Relaxed structures from a DFT study of perovskite SrTiO3 with 1 Sc for Ti and 1 F for O in 8 formula units; lowest arrangement found, stress-free

They can include metastable forms, forms that only their symmetry keeps from distorting, and reference structures, such as a clean host or a free molecule. Many lattices were held, and may come from another functional. Learned potentials proposed many of the starting structures, and made any amorphous part.

A crystal, started in the perovskite structure (1 F, 23 O, 1 Sc, 8 Sr and 7 Ti atoms), loosely relaxed in PBEsol with the lattice free:
40
Lattice="7.8189 0.0034 0.0104 0.0034 7.8491 0.0069 0.0104 0.0068 7.8199" pbc="T T T"
Sr 3.931 0.018 0.048
Sr 7.76 3.968 0.044
O 5.828 5.789 0.014
Sr 7.785 0.03 0.064
Sr 3.97 3.982 0.102
O 1.984 6.152 0.061
O 1.892 3.871 1.693
O 3.917 2.013 1.92
O 7.81 5.947 1.93
O 5.806 7.841 1.884
O 7.819 1.872 1.955
Ti 1.937 2.034 1.999
Ti 5.845 2.013 1.982
O 5.933 3.906 2.035
O 3.925 5.8 1.99
Ti 5.851 5.939 1.987
Ti 1.939 5.973 1.972
O 2.021 7.839 2.206
Sr 7.731 0.052 3.85
O 1.929 5.599 3.842
Sr 3.942 0.036 3.893
O 5.862 1.859 3.897
O 1.986 2.171 3.899
Sr 3.917 3.983 3.9
Sr 7.764 3.974 3.911
O 5.911 5.963 3.9
F 1.72 0.026 5.544
O 0.034 2.143 5.84
O 5.646 3.876 5.784
O 3.981 6.132 5.812
O 3.91 1.677 5.852
Ti 5.825 2.026 5.893
Ti 1.955 2.087 5.937
O 7.761 5.629 5.903
Sc 1.965 5.826 5.879
Ti 5.879 5.982 5.901
O 6.113 7.847 5.951
O 2.228 3.848 6.138
O 1.949 1.657 7.777
O 5.884 2.037 7.815

A crystal, started in the perovskite structure (ScSr8Ti7O23F), relaxed in PBEsol with the lattice free:
{"group": "Cm", "cell": {"a": 11.076, "b": 11.041, "c": 7.848, "beta": 90.16}, "sites": [["F", "2a", 0.2937, 0, 0.9972], ["O", "2a", 0.2224, 0, 0.4839], ["O", "2a", 0.248, 0.5, 0.4915], ["O", "2a", 0.266, 0.5, 0.9927], ["O", "4b", 0.0276, 0.2389, 0.4874], ["O", "4b", 0.129, 0.1298, 0.777], ["O", "4b", 0.1326, 0.3762, 0.7522], ["O", "4b", 0.1337, 0.3749, 0.2314], ["O", "4b", 0.1358, 0.1242, 0.2057], ["O", "4b", 0.3814, 0.3758, 0.7324], ["O", "4b", 0.3827, 0.1248, 0.2691], ["O", "4b", 0.3836, 0.3759, 0.2516], ["O", "4b", 0.3863, 0.1293, 0.7086], ["O", "4b", 0.4871, 0.239, 0.993], ["Sc", "2a", 0.2558, 0, 0.7361], ["Sr", "2a", 0.0018, 0, 0.997], ["Sr", "2a", 0.0105, 0.5, 0.5004], ["Sr", "2a", 0.0169, 0.5, 0.9998], ["Sr", "2a", 0.4958, 0.5, 0.5014], ["Sr", "4b", 0.2548, 0.2546, 0.9976], ["Sr", "4b", 0.2568, 0.2534, 0.5001], ["Ti", "2a", 0.2485, 0, 0.2584], ["Ti", "2a", 0.2555, 0.5, 0.2502], ["Ti", "2a", 0.2556, 0.5, 0.7503], ["Ti", "4b", 0.0037, 0.2517, 0.253], ["Ti", "4b", 0.0053, 0.2499, 0.7552]]}

A crystal, started in the perovskite structure (ScSr8Ti7O23F), relaxed in r2SCAN+rVV10 with the lattice free:
{"group": "Cm", "cell": {"a": 11.094, "b": 11.062, "c": 7.853, "beta": 90.13}, "sites": [["F", "2a", 0.2903, 0, 0.9978], ["O", "2a", 0.2255, 0, 0.4839], ["O", "2a", 0.2497, 0.5, 0.4918], ["O", "2a", 0.2643, 0.5, 0.9931], ["O", "4b", 0.0252, 0.2396, 0.4879], ["O", "4b", 0.1288, 0.1297, 0.7746], ["O", "4b", 0.1329, 0.3761, 0.7507], ["O", "4b", 0.1335, 0.375, 0.2341], ["O", "4b", 0.1355, 0.1241, 0.2089], ["O", "4b", 0.3814, 0.3758, 0.7347], ["O", "4b", 0.3825, 0.1247, 0.2661], ["O", "4b", 0.3834, 0.3757, 0.2504], ["O", "4b", 0.3864, 0.1292, 0.7137], ["O", "4b", 0.4895, 0.2397, 0.9935], ["Sc", "2a", 0.2559, 0, 0.7364], ["Sr", "2a", 0.0015, 0, 0.9963], ["Sr", "2a", 0.0105, 0.5, 0.4994], ["Sr", "2a", 0.0153, 0.5, 0.9986], ["Sr", "2a", 0.4969, 0.5, 0.5007], ["Sr", "4b", 0.2553, 0.2541, 0.9968], ["Sr", "4b", 0.2567, 0.2533, 0.4994], ["Ti", "2a", 0.2492, 0, 0.2584], ["Ti", "2a", 0.2554, 0.5, 0.2493], ["Ti", "2a", 0.2555, 0.5, 0.7494], ["Ti", "4b", 0.0039, 0.2514, 0.2516], ["Ti", "4b", 0.0055, 0.2497, 0.754]]}

A crystal, started in the perovskite structure (ScSr8Ti7O23F), relaxed in LDA with the lattice free:
{"group": "Cm", "cell": {"a": 10.983, "b": 10.939, "c": 7.746, "beta": 90.12}, "sites": [["F", "2a", 0.2942, 0, 0.9985], ["O", "2a", 0.2208, 0, 0.4851], ["O", "2a", 0.2466, 0.5, 0.493], ["O", "2a", 0.2666, 0.5, 0.9942], ["O", "4b", 0.0282, 0.2389, 0.4899], ["O", "4b", 0.1289, 0.1295, 0.7808], ["O", "4b", 0.1325, 0.376, 0.7543], ["O", "4b", 0.1327, 0.375, 0.2319], ["O", "4b", 0.1346, 0.1245, 0.2057], ["O", "4b", 0.3813, 0.1246, 0.2709], ["O", "4b", 0.3813, 0.3759, 0.7323], ["O", "4b", 0.3827, 0.3758, 0.2542], ["O", "4b", 0.3859, 0.1291, 0.7097], ["O", "4b", 0.4859, 0.239, 0.9948], ["Sc", "2a", 0.2556, 0, 0.7372], ["Sr", "2a", 0.0019, 0, 0.9953], ["Sr", "2a", 0.0108, 0.5, 0.4983], ["Sr", "2a", 0.0169, 0.5, 0.997], ["Sr", "2a", 0.4961, 0.5, 0.4988], ["Sr", "4b", 0.2557, 0.2542, 0.996], ["Sr", "4b", 0.2576, 0.2532, 0.4979], ["Ti", "2a", 0.251, 0, 0.2588], ["Ti", "2a", 0.2563, 0.5, 0.7471], ["Ti", "2a", 0.2565, 0.5, 0.2473], ["Ti", "4b", 0.0056, 0.251, 0.249], ["Ti", "4b", 0.0062, 0.25, 0.751]]}
